Relaxed structures: Fm-3m TaC(100) on Pca21 HfO2(100)

5 cells of TaC(100) on 2 of HfO2(100), with [01-3] along [011]; the film is strained by +1.1% and +0.7% in the plane and +0.0% along its normal. The learned potential PET-MAD placed the film on the substrate, for up to three pairs of terminations. DFT then relaxed up to 6 Å on each side of the interface, with the rest of the substrate held and the rest of the film rigid, and the same atoms of each slab alone.

The interface (30 C, 28 Hf, 56 O and 30 Ta atoms), relaxed in r2SCAN+rVV10:
144
Lattice="5.0147 5.0371 0 -5.0147 5.0371 0 0 0 44.8" pbc="T T F"
O 0.014 3.817 7.016
O 0.014 8.854 7.016
O -2.552 6.164 7.201
O 2.463 6.164 7.201
Hf 1.203 2.534 7.95
Hf 1.203 7.571 7.95
Hf -1.223 4.989 8.132
Hf 3.792 4.989 8.132
O -2.295 3.434 8.818
O 2.72 3.434 8.818
O 0.083 1.286 9.067
O 0.083 6.323 9.067
O 0.109 3.794 9.606
O 0.11 8.831 9.606
O -2.277 5.881 9.944
O 2.738 5.881 9.944
Hf -1.196 2.518 10.54
Hf -1.197 7.554 10.54
Hf -3.836 5.009 10.866
Hf 1.179 5.009 10.866
O -2.835 3.27 11.437
O 2.18 3.27 11.437
O -0.183 1.26 11.857
O -0.183 6.297 11.857
O -0.191 3.772 12.164
O -0.191 8.809 12.164
O -2.869 5.731 12.652
O 2.146 5.731 12.652
Hf 1.165 2.522 13.17
Hf 1.165 7.559 13.17
Hf -1.165 5.04 13.511
Hf 3.85 5.04 13.511
O -2.146 3.213 14.03
O 2.869 3.213 14.03
O 0.203 1.261 14.567
O 0.203 6.298 14.567
O 0.203 3.779 14.726
O 0.203 8.816 14.726
O -2.146 5.731 15.263
O 2.869 5.731 15.263
Hf -1.165 2.521 15.781
Hf -1.165 7.559 15.781
Hf -3.849 5.04 16.123
Hf 1.165 5.04 16.123
O -2.869 3.213 16.641
O 2.146 3.213 16.641
O -0.203 1.261 17.178
O -0.203 6.298 17.178
O -0.203 3.779 17.337
O -0.203 8.816 17.337
O -2.869 5.731 17.875
O 2.146 5.731 17.875
Hf 1.165 2.522 18.393
Hf 1.165 7.559 18.393
Hf -1.165 5.04 18.734
Hf 3.85 5.04 18.734
O -2.146 3.213 19.252
O 2.869 3.213 19.252
O 0.195 1.239 19.717
O 0.191 6.287 19.784
O 0.2 8.802 19.909
O 0.257 3.76 19.96
O 2.885 5.729 20.499
O -2.163 5.777 20.598
Hf -1.094 2.52 21.018
Hf -1.123 7.557 21.029
Hf -3.918 4.997 21.234
Hf 1.195 4.976 21.437
O -2.811 3.333 21.848
O 2.367 3.348 22.139
O 0.167 1.388 22.244
O -0.092 6.304 22.401
O -0.321 3.805 22.536
O -0.144 8.846 22.547
O 2.318 5.849 23.071
Hf 1.476 7.577 23.55
Hf 3.226 4.031 23.989
Hf 0.285 2.272 24.087
Hf -0.985 5.343 24.177
O -2.814 6.432 24.284
O -1.857 3.424 24.469
O 1.058 4.188 24.544
O 4.343 5.542 24.599
O -0.27 7.403 24.589
C 0.123 2.405 26.518
C 3.1 3.451 26.475
C -0.913 5.41 26.452
C 2.086 6.441 26.475
Ta -1.957 3.353 26.644
C -3.896 4.424 26.586
Ta 1.131 4.481 26.622
Ta -2.9 6.395 26.643
Ta 4.119 5.447 26.667
Ta 0.116 7.511 26.662
Ta 0.104 2.388 28.776
C -1.896 3.426 28.796
Ta 3.118 3.465 28.784
Ta -3.913 4.413 28.821
C 1.099 4.424 28.792
Ta -0.901 5.428 28.761
C 4.12 5.445 28.815
C -2.9 6.448 28.78
Ta 2.098 6.465 28.798
C 0.084 7.451 28.809
C 0.104 2.421 31.017
Ta -1.9 3.416 30.988
C 3.106 3.422 31.015
C -3.909 4.433 31.031
Ta 1.103 4.435 30.99
C -0.903 5.437 31.005
Ta 4.108 5.438 30.99
Ta -2.91 6.448 30.974
C 2.103 6.446 31.024
Ta 0.1 7.456 30.989
Ta 0.1 2.417 33.225
C -1.906 3.424 33.225
Ta 3.108 3.424 33.225
Ta -3.912 4.432 33.225
C 1.103 4.432 33.225
Ta -0.903 5.439 33.225
C 4.111 5.439 33.225
C -2.909 6.446 33.225
Ta 2.106 6.447 33.225
C 0.1 7.454 33.225
Ta -1.906 3.424 35.394
Ta 1.102 4.431 35.394
Ta 4.111 5.438 35.394
Ta -2.909 6.446 35.394
Ta 0.099 7.453 35.394
C 0.099 2.415 35.468
C 3.108 3.422 35.468
C -3.913 4.43 35.468
C -0.904 5.437 35.468
C 2.105 6.445 35.468
Ta 0.096 2.419 37.522
Ta 3.105 3.426 37.522
Ta -3.915 4.434 37.522
Ta -0.906 5.441 37.522
Ta 2.102 6.449 37.522
C -1.909 3.424 37.738
C 1.099 4.432 37.738
C 4.108 5.439 37.738
C -2.912 6.447 37.738
C 0.096 7.454 37.738

The strained slab of Fm-3m TaC(100) alone (30 C and 30 Ta atoms), relaxed in r2SCAN+rVV10:
60
Lattice="5.0147 5.0371 0 -5.0147 5.0371 0 0 0 25.6" pbc="T T F"
C 0.092 2.407 7.208
C 3.101 3.414 7.208
C -3.92 4.422 7.208
C -0.911 5.429 7.208
C 2.098 6.437 7.208
Ta -1.914 3.414 7.388
Ta 1.095 4.422 7.388
Ta 4.104 5.429 7.388
Ta -2.917 6.437 7.388
Ta 0.092 7.444 7.388
C -1.914 3.414 9.445
C 1.094 4.422 9.445
C 4.103 5.429 9.445
C -2.917 6.436 9.445
C 0.092 7.444 9.445
Ta 0.092 2.407 9.514
Ta 3.1 3.414 9.514
Ta -3.92 4.422 9.514
Ta -0.911 5.429 9.514
Ta 2.097 6.437 9.514
C 0.09 2.408 11.713
Ta -1.915 3.415 11.663
C 3.099 3.416 11.713
C -3.921 4.423 11.713
Ta 1.093 4.423 11.663
C -0.912 5.43 11.713
Ta 4.102 5.43 11.663
Ta -2.918 6.438 11.663
C 2.096 6.438 11.713
Ta 0.09 7.445 11.663
Ta 0.092 2.407 13.907
C -1.914 3.414 13.907
Ta 3.101 3.414 13.907
Ta -3.92 4.422 13.907
C 1.095 4.422 13.907
Ta -0.911 5.429 13.907
C 4.104 5.429 13.907
C -2.917 6.437 13.907
Ta 2.098 6.437 13.907
C 0.092 7.444 13.907
C 0.091 2.405 16.15
Ta -1.914 3.414 16.075
C 3.1 3.413 16.15
C -3.92 4.42 16.15
Ta 1.095 4.421 16.075
C -0.912 5.428 16.15
Ta 4.103 5.429 16.075
Ta -2.917 6.436 16.075
C 2.097 6.435 16.15
Ta 0.092 7.443 16.075
Ta 0.089 2.409 18.204
Ta 3.098 3.417 18.204
Ta -3.923 4.424 18.204
Ta -0.914 5.431 18.204
Ta 2.095 6.439 18.204
C -1.917 3.415 18.419
C 1.092 4.422 18.419
C 4.1 5.429 18.419
C -2.92 6.437 18.419
C 0.089 7.444 18.419
